Relaxed structures from a DFT study of P on Ge's site at the coherent twin boundary on (111) in Ge (Fd-3m)

They can include metastable forms, forms that only their symmetry keeps from distorting, and reference structures, such as a clean host or a free molecule. Many lattices were held, and may come from another functional. Learned potentials proposed many of the starting structures, and made any amorphous part.

A periodic cell with the fault and a point defect at one site (239 Ge and 1 P atoms), relaxed in r2SCAN:
240
Lattice="12.0491 -6.9566 0 0 13.9131 0 0 0 32.8123" pbc="T T T"
Ge 10.049 -3.484 -0.001
Ge 6.016 3.473 -0.001
Ge 2.008 10.443 -0.001
Ge 6.028 -3.482 2.446
Ge 4.024 -0.005 2.438
Ge 8.037 -0.002 2.446
Ge 2.009 3.486 2.439
Ge 10.039 3.475 2.446
Ge 0 6.959 2.446
Ge 4.018 6.959 2.446
Ge 8.03 6.954 2.446
Ge 12.042 6.951 2.439
Ge 10.048 -3.483 2.465
Ge 6.019 3.474 2.465
Ge 2.009 10.441 2.465
Ge 6.031 -1.163 3.261
Ge 10.046 -1.16 3.269
Ge 2.009 -1.136 3.265
Ge 0.022 2.306 3.265
Ge 3.996 2.305 3.265
Ge 8.032 2.314 3.269
Ge 12.047 2.321 3.269
Ge 2.009 5.802 3.261
Ge 6.021 5.797 3.269
Ge 10.036 5.793 3.261
Ge 4.02 9.278 3.268
Ge 8.035 9.27 3.269
Ge 8.048 -4.64 5.723
Ge 6.037 -1.167 5.715
Ge 10.051 -1.171 5.723
Ge 2.01 -1.135 5.737
Ge 0.022 2.306 5.736
Ge 3.995 2.306 5.736
Ge 8.019 2.315 5.723
Ge 2.009 5.811 5.715
Ge 6.016 5.785 5.723
Ge 10.029 5.789 5.715
Ge 0.007 9.289 5.723
Ge 4.013 9.289 5.723
P 2.008 1.159 6.538
Ge 10.042 1.159 6.548
Ge 6.026 8.115 6.548
Ge 4.031 -2.3 6.56
Ge 8.041 -2.323 6.551
Ge 6.015 1.137 6.56
Ge 0.025 4.64 6.56
Ge 3.993 4.64 6.56
Ge 8.026 4.633 6.552
Ge 12.036 4.657 6.561
Ge 2.01 8.124 6.552
Ge 10.051 8.093 6.56
Ge 4.029 -2.324 9.033
Ge 8.034 -2.319 9.028
Ge 2.009 1.16 8.99
Ge 6.036 1.151 9.033
Ge 10.042 1.159 9.025
Ge 8.033 4.637 9.028
Ge 12.038 4.632 9.033
Ge 0.002 4.651 9.032
Ge 4.016 4.651 9.033
Ge 2.009 8.117 9.028
Ge 6.025 8.116 9.025
Ge 10.031 8.108 9.033
Ge 8.028 -4.636 9.848
Ge 12.04 -4.632 9.819
Ge 10.038 -1.156 9.848
Ge 4.028 2.325 9.818
Ge 8.039 2.32 9.849
Ge 6.03 5.801 9.849
Ge 0 9.27 9.848
Ge 4.019 9.27 9.848
Ge 2.009 12.742 9.819
Ge 6.03 -1.162 9.858
Ge 2.009 5.802 9.857
Ge 10.037 5.795 9.857
Ge 8.034 -4.64 12.303
Ge 6.029 -1.161 12.311
Ge 10.044 -1.159 12.303
Ge 2.01 -1.146 12.287
Ge 0.013 2.312 12.287
Ge 4.006 2.312 12.287
Ge 8.034 2.317 12.304
Ge 2.009 5.801 12.311
Ge 6.024 5.798 12.304
Ge 10.039 5.796 12.311
Ge 0 9.277 12.303
Ge 4.019 9.277 12.303
Ge 6.027 -3.48 13.124
Ge 10.048 -3.482 13.107
Ge 0.001 0 13.117
Ge 4.018 0 13.117
Ge 8.036 0 13.124
Ge 2.01 3.479 13.117
Ge 6.019 3.475 13.107
Ge 10.041 3.477 13.124
Ge 0 6.959 13.124
Ge 4.018 6.959 13.124
Ge 8.032 6.956 13.124
Ge 2.01 10.442 13.107
Ge 6.027 -3.479 15.582
Ge 10.047 -3.481 15.57
Ge 0.002 0.001 15.578
Ge 4.016 0.001 15.578
Ge 8.035 0 15.582
Ge 2.009 3.477 15.578
Ge 6.021 3.476 15.57
Ge 10.041 3.478 15.582
Ge 0.001 6.958 15.581
Ge 4.018 6.958 15.582
Ge 8.033 6.956 15.582
Ge 2.009 10.441 15.57
Ge 10.043 -5.797 16.395
Ge 4.018 -2.318 16.395
Ge 8.038 -2.321 16.393
Ge 2.009 1.16 16.398
Ge 6.025 1.159 16.395
Ge 10.042 1.16 16.401
Ge 0.002 4.638 16.395
Ge 4.016 4.637 16.395
Ge 8.03 4.636 16.393
Ge 2.009 8.121 16.393
Ge 6.026 8.116 16.401
Ge 0.001 11.595 16.395
Ge 10.042 -5.797 18.855
Ge 4.017 -2.318 18.855
Ge 8.035 -2.32 18.854
Ge 2.008 1.16 18.858
Ge 6.024 1.16 18.855
Ge 10.041 1.16 18.859
Ge 0.001 4.637 18.855
Ge 4.016 4.637 18.855
Ge 8.031 4.637 18.854
Ge 2.009 8.119 18.854
Ge 6.025 8.116 18.859
Ge 0.001 11.595 18.855
Ge 8.034 -4.638 19.673
Ge 2.009 -1.159 19.674
Ge 6.026 -1.16 19.671
Ge 10.042 -1.16 19.673
Ge 0 2.319 19.674
Ge 4.017 2.319 19.674
Ge 8.032 2.319 19.673
Ge 2.009 5.799 19.67
Ge 6.024 5.797 19.673
Ge 10.04 5.797 19.67
Ge 0.001 9.277 19.673
Ge 4.016 9.277 19.673
Ge 8.032 -4.637 22.129
Ge 2.008 -1.159 22.131
Ge 6.024 -1.159 22.128
Ge 10.04 -1.159 22.13
Ge -0.001 2.32 22.13
Ge 4.015 2.319 22.131
Ge 8.032 2.319 22.13
Ge 2.008 5.798 22.128
Ge 6.023 5.797 22.13
Ge 10.039 5.797 22.128
Ge -0.001 9.277 22.13
Ge 4.015 9.276 22.13
Ge 12.048 -6.956 22.949
Ge 6.024 -3.478 22.948
Ge 10.04 -3.478 22.949
Ge 4.016 0 22.949
Ge 8.032 0.001 22.948
Ge 2.007 3.48 22.949
Ge 6.024 3.479 22.949
Ge 10.04 3.479 22.948
Ge -0.001 6.957 22.948
Ge 4.016 6.957 22.948
Ge 8.032 6.957 22.948
Ge 2.007 10.436 22.949
Ge 12.047 -6.956 25.429
Ge 6.023 -3.478 25.428
Ge 10.039 -3.477 25.429
Ge 4.015 0 25.43
Ge 8.031 0.001 25.429
Ge 12.048 0.001 25.428
Ge 2.007 3.48 25.43
Ge 6.023 3.479 25.429
Ge 10.039 3.479 25.428
Ge 4.015 6.957 25.428
Ge 8.031 6.957 25.428
Ge 2.007 10.435 25.429
Ge 8.031 -4.637 26.247
Ge 12.047 -4.637 26.247
Ge 2.007 -1.159 26.248
Ge 6.024 -1.159 26.25
Ge 10.039 -1.158 26.247
Ge 4.015 2.32 26.248
Ge 8.031 2.32 26.247
Ge 12.048 2.319 26.247
Ge 2.007 5.799 26.249
Ge 6.023 5.798 26.247
Ge 10.038 5.797 26.249
Ge 4.015 9.276 26.247
Ge 8.032 -4.638 28.704
Ge 12.048 -4.637 28.704
Ge 2.007 -1.16 28.705
Ge 6.026 -1.16 28.708
Ge 10.04 -1.159 28.704
Ge 4.016 2.319 28.705
Ge 8.032 2.319 28.704
Ge 2.007 5.799 28.708
Ge 6.024 5.797 28.704
Ge 10.038 5.796 28.708
Ge -0.001 9.275 28.704
Ge 4.016 9.275 28.704
Ge 10.039 -5.797 29.522
Ge 4.016 -2.32 29.522
Ge 8.035 -2.321 29.526
Ge 12.048 -2.318 29.522
Ge 2.007 1.159 29.519
Ge 6.025 1.16 29.522
Ge 10.04 1.16 29.52
Ge 4.016 4.638 29.522
Ge 8.029 4.636 29.526
Ge 2.007 8.12 29.526
Ge 6.024 8.116 29.52
Ge -0.001 11.594 29.522
Ge 8.039 -2.323 31.988
Ge 2.008 1.159 31.978
Ge 6.027 1.158 31.982
Ge 10.041 1.159 31.979
Ge 0 4.639 31.982
Ge 4.017 4.639 31.982
Ge 8.027 4.634 31.988
Ge 12.048 4.636 31.982
Ge 2.008 8.122 31.988
Ge 6.025 8.115 31.979
Ge 10.039 8.115 31.981
Ge 4.018 11.592 31.982
Ge 6.027 -3.481 32.799
Ge -0.001 -0.001 32.792
Ge 4.017 -0.001 32.792
Ge 8.035 -0.002 32.8
Ge 2.008 3.478 32.792
Ge 10.038 3.476 32.799
Ge 0 6.959 32.799
Ge 4.017 6.959 32.799
Ge 8.03 6.955 32.799

A periodic cell with the fault and a point defect at one site (239 Ge and 1 P atoms), relaxed in r2SCAN:
240
Lattice="12.0491 -6.9566 0 0 13.9131 0 0 0 32.8123" pbc="T T T"
Ge 4.017 0.014 0
Ge 2.021 3.471 0
Ge 6.012 3.47 0
Ge 10.035 -3.476 2.444
Ge 8.036 -0.002 2.441
Ge 12.044 0.005 2.444
Ge 10.048 3.48 2.444
Ge 4.017 6.959 2.441
Ge 8.038 6.961 2.444
Ge 12.047 6.955 2.441
Ge 2.007 10.428 2.444
Ge 6.026 10.428 2.444
Ge 4.017 -0.012 2.469
Ge 1.999 3.484 2.47
Ge 6.035 3.484 2.47
Ge 8.034 -4.638 3.27
Ge 12.04 -4.641 3.259
Ge 6.033 -1.166 3.259
Ge 10.041 -1.159 3.263
Ge 4.017 2.319 3.299
Ge 8.043 2.316 3.259
Ge 2.006 5.807 3.259
Ge 6.027 5.807 3.26
Ge 10.042 5.797 3.263
Ge 0.001 9.276 3.27
Ge 4.017 9.275 3.263
Ge 2.002 12.747 3.259
Ge 8.033 -4.638 5.727
Ge 2.032 -1.16 5.71
Ge 6.002 -1.161 5.711
Ge 10.032 -1.154 5.718
Ge 0.011 2.34 5.71
P 4.017 2.319 5.727
Ge 8.023 2.34 5.711
Ge 1.996 5.778 5.71
Ge 6.038 5.778 5.711
Ge 10.051 5.802 5.718
Ge 0.001 9.276 5.727
Ge 4.017 9.265 5.717
Ge 10.058 -5.796 6.549
Ge 8.024 -2.305 6.55
Ge 2.032 1.174 6.535
Ge 6.002 1.173 6.535
Ge 10.025 1.161 6.55
Ge 4.017 4.611 6.535
Ge 2.016 8.101 6.55
Ge 6.017 8.101 6.55
Ge 0.01 11.609 6.55
Ge 12.036 -2.311 6.552
Ge 8.046 4.646 6.552
Ge 4.017 11.579 6.552
Ge 10.044 -5.797 9.025
Ge 8.032 -2.316 9.026
Ge 12.044 -2.316 9.028
Ge 2.024 1.169 9.026
Ge 6.01 1.168 9.026
Ge 10.038 1.159 9.026
Ge 4.016 4.621 9.027
Ge 8.037 4.641 9.028
Ge 2.01 8.114 9.025
Ge 6.022 8.114 9.026
Ge 0.001 11.598 9.026
Ge 4.017 11.589 9.028
Ge 8.033 -4.638 9.842
Ge 2.011 -1.159 9.839
Ge 6.022 -1.159 9.839
Ge 10.038 -1.157 9.849
Ge 0.002 2.322 9.839
Ge 8.032 2.322 9.839
Ge 2.007 5.795 9.839
Ge 6.026 5.795 9.839
Ge 10.044 5.799 9.849
Ge 0 9.276 9.842
Ge 4.016 9.272 9.849
Ge 4.017 2.319 9.869
Ge 8.033 -4.637 12.298
Ge 2.009 -1.154 12.299
Ge 6.025 -1.154 12.299
Ge 10.042 -1.16 12.304
Ge 0.005 2.317 12.299
Ge 4.017 2.319 12.323
Ge 8.029 2.317 12.299
Ge 2.012 5.795 12.299
Ge 6.021 5.795 12.3
Ge 10.04 5.797 12.304
Ge 0 9.276 12.299
Ge 4.016 9.277 12.304
Ge 6.026 -3.476 13.116
Ge 10.043 -3.48 13.116
Ge 0 0 13.12
Ge 4.017 -0.003 13.125
Ge 8.034 0 13.121
Ge 2.006 3.48 13.124
Ge 6.028 3.48 13.124
Ge 10.04 3.477 13.116
Ge 0.003 6.957 13.115
Ge 4.016 6.958 13.12
Ge 8.031 6.957 13.116
Ge 2.008 10.438 13.116
Ge 6.025 -3.476 15.576
Ge 10.042 -3.479 15.576
Ge 0 0 15.579
Ge 4.017 0 15.583
Ge 8.033 0 15.58
Ge 2.008 3.479 15.583
Ge 6.025 3.479 15.583
Ge 10.04 3.477 15.576
Ge 0.002 6.956 15.576
Ge 4.016 6.957 15.58
Ge 8.031 6.956 15.577
Ge 2.008 10.437 15.577
Ge 10.04 -5.797 16.395
Ge 4.017 -2.32 16.398
Ge 8.034 -2.319 16.396
Ge 2.008 1.159 16.399
Ge 6.025 1.159 16.399
Ge 10.042 1.159 16.396
Ge 0 4.638 16.397
Ge 4.017 4.638 16.399
Ge 8.034 4.638 16.397
Ge 2.008 8.117 16.396
Ge 6.025 8.117 16.396
Ge -0.001 11.594 16.395
Ge 10.04 -5.797 18.856
Ge 4.016 -2.319 18.857
Ge 8.033 -2.319 18.856
Ge 2.008 1.159 18.858
Ge 6.025 1.159 18.858
Ge 10.041 1.159 18.856
Ge -0.001 4.638 18.857
Ge 4.016 4.638 18.858
Ge 8.033 4.638 18.857
Ge 2.008 8.117 18.856
Ge 6.025 8.117 18.856
Ge 0 11.594 18.856
Ge 8.033 -4.637 19.674
Ge 2.008 -1.16 19.674
Ge 6.025 -1.16 19.674
Ge 10.041 -1.159 19.674
Ge -0.001 2.319 19.673
Ge 4.016 2.319 19.674
Ge 8.033 2.319 19.674
Ge 2.008 5.798 19.673
Ge 6.025 5.798 19.673
Ge 10.041 5.798 19.674
Ge 0 9.276 19.674
Ge 4.016 9.275 19.674
Ge 8.032 -4.637 22.131
Ge 2.008 -1.16 22.131
Ge 6.025 -1.159 22.131
Ge 10.04 -1.159 22.131
Ge -0.001 2.319 22.13
Ge 4.016 2.319 22.13
Ge 8.033 2.319 22.131
Ge 2.008 5.798 22.13
Ge 6.024 5.798 22.13
Ge 10.041 5.797 22.13
Ge 0 9.276 22.131
Ge 4.016 9.275 22.131
Ge 6.024 -3.478 22.95
Ge 10.041 -3.478 22.949
Ge 4.016 0 22.949
Ge 2.008 3.479 22.948
Ge 6.024 3.479 22.948
Ge 10.041 3.479 22.949
Ge 0 6.957 22.949
Ge 8.033 6.957 22.949
Ge 2.008 10.435 22.95
Ge -0.001 0 22.95
Ge 8.033 0 22.951
Ge 4.016 6.957 22.95
Ge 6.024 -3.478 25.43
Ge 10.041 -3.478 25.429
Ge -0.001 0 25.431
Ge 4.016 0 25.429
Ge 8.033 0 25.432
Ge 2.007 3.479 25.428
Ge 6.024 3.478 25.428
Ge 10.04 3.478 25.43
Ge -0.001 6.957 25.429
Ge 4.016 6.957 25.431
Ge 8.032 6.956 25.429
Ge 2.008 10.435 25.43
Ge 8.032 -4.638 26.247
Ge 2.008 -1.159 26.249
Ge 6.023 -1.159 26.249
Ge 0 2.319 26.248
Ge 4.016 2.319 26.246
Ge 8.032 2.319 26.249
Ge 2.008 5.797 26.248
Ge 6.024 5.797 26.248
Ge -0.001 9.275 26.247
Ge 10.042 -1.16 26.251
Ge 10.039 5.796 26.251
Ge 4.016 9.277 26.251
Ge 8.033 -4.638 28.704
Ge 2.008 -1.159 28.706
Ge 6.024 -1.159 28.706
Ge 10.044 -1.161 28.709
Ge 0.001 2.319 28.706
Ge 4.016 2.319 28.703
Ge 8.032 2.319 28.706
Ge 2.008 5.797 28.706
Ge 6.024 5.797 28.706
Ge 10.037 5.795 28.709
Ge 0 9.275 28.704
Ge 4.016 9.279 28.709
Ge 10.041 -5.798 29.52
Ge 4.016 -2.314 29.53
Ge 8.033 -2.319 29.521
Ge 2.009 1.16 29.522
Ge 6.023 1.16 29.522
Ge 10.041 1.159 29.52
Ge 0.005 4.635 29.53
Ge 4.016 4.636 29.522
Ge 8.028 4.635 29.53
Ge 2.008 8.116 29.52
Ge 6.024 8.116 29.52
Ge -0.001 11.594 29.52
Ge 4.017 -2.312 31.994
Ge 8.035 -2.32 31.979
Ge 2.008 1.159 31.983
Ge 6.026 1.158 31.983
Ge 10.042 1.159 31.979
Ge 0.006 4.634 31.994
Ge 4.016 4.639 31.982
Ge 8.027 4.634 31.994
Ge 2.009 8.117 31.979
Ge 6.025 8.117 31.979
Ge 10.04 8.115 31.979
Ge -0.001 11.593 31.979
Ge 6.027 -3.478 32.799
Ge 10.041 -3.481 32.799
Ge 8.035 -0.001 32.796
Ge 10.041 3.476 32.799
Ge 0.002 6.958 32.799
Ge 4.017 6.958 32.795
Ge 8.032 6.957 32.799
Ge 2.007 10.435 32.799
Ge -0.001 13.912 32.796

A periodic cell with the fault and a point defect at one site (239 Ge and 1 P atoms), relaxed in r2SCAN:
240
Lattice="12.0491 -6.9566 0 0 13.9131 0 0 0 32.8123" pbc="T T T"
Ge 6.021 -3.466 2.445
Ge 10.055 -3.479 2.446
Ge 8.044 -0.006 2.441
Ge 10.028 3.476 2.446
Ge 0.009 6.947 2.445
Ge 8.025 6.947 2.446
Ge 12.039 6.95 2.441
Ge 4.017 6.969 2.441
Ge 2.014 10.447 2.446
Ge 4.017 0.025 2.461
Ge 2.03 3.467 2.461
Ge 6.003 3.467 2.461
Ge 8.034 -4.637 3.27
Ge 10.049 -1.163 3.272
Ge 1.996 -1.143 3.281
Ge 6.037 -1.142 3.281
Ge 0.009 2.299 3.281
P 4.017 2.319 3.267
Ge 8.024 2.3 3.281
Ge 2.03 5.8 3.281
Ge 6.004 5.8 3.282
Ge 10.034 5.792 3.272
Ge 0 9.276 3.271
Ge 4.017 9.284 3.272
Ge 8.033 -4.637 5.726
Ge 12.039 -4.634 5.732
Ge 6.028 -1.169 5.731
Ge 10.041 -1.159 5.726
Ge 4.017 2.319 5.695
Ge 8.043 2.323 5.732
Ge 2.001 5.805 5.732
Ge 6.033 5.804 5.732
Ge 10.042 5.797 5.726
Ge 0.001 9.276 5.726
Ge 4.017 9.275 5.726
Ge 2.007 12.743 5.732
Ge 1.998 1.153 6.522
Ge 6.036 1.153 6.523
Ge 4.016 4.65 6.523
Ge 8.039 -2.321 6.55
Ge 12.046 -2.317 6.551
Ge 10.046 1.156 6.551
Ge 8.037 4.64 6.551
Ge 12.044 4.636 6.551
Ge 2.009 8.123 6.551
Ge 6.025 8.122 6.551
Ge 10.036 8.113 6.551
Ge 4.017 11.591 6.551
Ge 10.042 -5.798 9.029
Ge 4.017 -2.32 9.029
Ge 8.034 -2.318 9.028
Ge 2.018 1.165 9.012
Ge 6.016 1.165 9.013
Ge 10.041 1.159 9.029
Ge 0 4.639 9.029
Ge 4.017 4.627 9.013
Ge 8.034 4.639 9.029
Ge 2.01 8.117 9.029
Ge 6.025 8.116 9.029
Ge 0 11.595 9.028
Ge 8.034 -4.637 9.847
Ge 2.009 -1.156 9.837
Ge 6.025 -1.156 9.838
Ge 10.041 -1.159 9.848
Ge 0.004 2.318 9.838
Ge 4.017 2.319 9.848
Ge 8.03 2.318 9.838
Ge 2.012 5.795 9.838
Ge 6.022 5.795 9.839
Ge 10.042 5.798 9.847
Ge 0 9.276 9.847
Ge 4.017 9.275 9.848
Ge 8.033 -4.638 12.302
Ge 2.008 -1.156 12.297
Ge 6.025 -1.156 12.297
Ge 10.042 -1.16 12.303
Ge 0.004 2.317 12.297
Ge 4.016 2.319 12.305
Ge 8.03 2.317 12.297
Ge 2.012 5.796 12.297
Ge 6.022 5.796 12.298
Ge 10.04 5.797 12.303
Ge 0 9.276 12.302
Ge 4.017 9.276 12.303
Ge 6.026 -3.476 13.116
Ge 10.044 -3.48 13.116
Ge 0 0 13.117
Ge 4.017 0 13.118
Ge 8.033 0 13.118
Ge 2.008 3.479 13.118
Ge 6.025 3.479 13.118
Ge 10.039 3.477 13.116
Ge 0.003 6.956 13.116
Ge 4.017 6.957 13.118
Ge 8.031 6.956 13.116
Ge 2.008 10.438 13.116
Ge 6.025 -3.477 15.576
Ge 10.042 -3.479 15.576
Ge 0 0 15.577
Ge 4.017 0 15.578
Ge 8.033 0 15.578
Ge 2.008 3.478 15.578
Ge 6.024 3.478 15.578
Ge 10.04 3.477 15.576
Ge 0.001 6.956 15.576
Ge 4.016 6.956 15.578
Ge 8.031 6.956 15.576
Ge 2.008 10.436 15.576
Ge 10.04 -5.798 16.395
Ge 4.017 -2.319 16.396
Ge 8.034 -2.319 16.395
Ge 2.008 1.159 16.396
Ge 6.025 1.159 16.396
Ge 10.042 1.159 16.395
Ge 0.001 4.638 16.397
Ge 4.016 4.638 16.396
Ge 8.033 4.637 16.396
Ge 2.008 8.117 16.395
Ge 6.025 8.117 16.395
Ge -0.001 11.594 16.394
Ge 10.04 -5.798 18.855
Ge 4.016 -2.319 18.856
Ge 8.033 -2.319 18.855
Ge 2.008 1.159 18.856
Ge 6.025 1.159 18.856
Ge 10.041 1.159 18.855
Ge 0 4.638 18.856
Ge 4.016 4.638 18.856
Ge 8.032 4.637 18.856
Ge 2.008 8.116 18.855
Ge 6.024 8.116 18.855
Ge 0 11.594 18.854
Ge 8.033 -4.638 19.672
Ge 2.008 -1.16 19.673
Ge 6.025 -1.16 19.673
Ge 10.041 -1.16 19.673
Ge 0 2.318 19.673
Ge 4.016 2.319 19.673
Ge 8.033 2.318 19.673
Ge 2.008 5.798 19.673
Ge 6.024 5.797 19.673
Ge 10.041 5.797 19.672
Ge 0 9.275 19.672
Ge 4.016 9.275 19.673
Ge 8.032 -4.638 22.13
Ge 12.048 -4.638 22.13
Ge 2.007 -1.16 22.13
Ge 6.025 -1.16 22.13
Ge 10.04 -1.16 22.129
Ge 4.016 2.319 22.13
Ge 8.033 2.318 22.13
Ge 2.008 5.798 22.13
Ge 6.024 5.798 22.13
Ge 10.04 5.797 22.129
Ge -0.001 9.275 22.13
Ge 4.016 9.275 22.129
Ge 6.024 -3.479 22.948
Ge 10.04 -3.478 22.948
Ge -0.001 -0.001 22.949
Ge 4.016 -0.001 22.948
Ge 2.007 3.478 22.948
Ge 6.024 3.478 22.948
Ge 10.041 3.479 22.948
Ge -0.001 6.956 22.948
Ge 8.033 6.956 22.948
Ge 2.008 10.434 22.948
Ge 8.033 -0.001 22.95
Ge 4.016 6.957 22.95
Ge 6.024 -3.479 25.428
Ge 10.04 -3.478 25.428
Ge 4.016 -0.001 25.428
Ge 8.033 -0.001 25.432
Ge 2.007 3.478 25.428
Ge 6.024 3.478 25.427
Ge 10.041 3.478 25.428
Ge -0.001 6.956 25.428
Ge 4.016 6.957 25.431
Ge 8.033 6.956 25.428
Ge 12.047 6.955 25.431
Ge 2.008 10.434 25.428
Ge 8.032 -4.638 26.246
Ge 12.048 -4.638 26.246
Ge 6.024 -1.161 26.246
Ge 4.016 2.319 26.244
Ge 8.033 2.319 26.247
Ge 2.007 5.797 26.247
Ge 6.025 5.797 26.247
Ge 0 9.275 26.246
Ge 2.008 12.752 26.246
Ge 10.043 -1.161 26.251
Ge 10.038 5.795 26.251
Ge 4.016 9.278 26.251
Ge 8.033 -4.638 28.702
Ge 6.025 -1.161 28.704
Ge 10.046 -1.162 28.711
Ge -0.001 2.319 28.704
Ge 4.016 2.318 28.7
Ge 8.034 2.319 28.704
Ge 2.008 5.798 28.704
Ge 6.025 5.798 28.704
Ge 10.036 5.794 28.71
Ge 0 9.275 28.702
Ge 4.017 9.281 28.711
Ge 2.008 12.752 28.703
Ge 4.016 -2.31 29.533
Ge 8.035 -2.32 29.521
Ge 2.008 1.159 29.514
Ge 6.026 1.159 29.514
Ge 10.043 1.159 29.521
Ge 0.007 4.633 29.533
Ge 4.016 4.638 29.514
Ge 8.026 4.634 29.533
Ge 12.047 4.637 29.521
Ge 2.009 8.118 29.521
Ge 6.025 8.118 29.521
Ge 10.039 8.115 29.52
Ge 4.017 -2.311 32
Ge 8.036 -2.32 31.979
Ge 2.002 1.155 31.973
Ge 6.032 1.155 31.972
Ge 10.045 1.158 31.979
Ge 0.007 4.634 32
Ge 4.017 4.646 31.973
Ge 8.026 4.634 32
Ge 12.047 4.636 31.979
Ge 2.009 8.12 31.979
Ge 6.025 8.119 31.979
Ge 10.038 8.115 31.979
Ge 6.028 -3.475 32.801
Ge 10.043 -3.482 32.802
Ge 4.017 0.025 32.8
Ge 8.039 -0.003 32.796
Ge 2.03 3.466 32.8
Ge 6.003 3.465 32.8
Ge 10.04 3.475 32.802
Ge 0.005 6.958 32.801
Ge 4.017 6.962 32.797
Ge 8.03 6.957 32.802
Ge 12.044 6.954 32.797
Ge 2.006 10.438 32.802
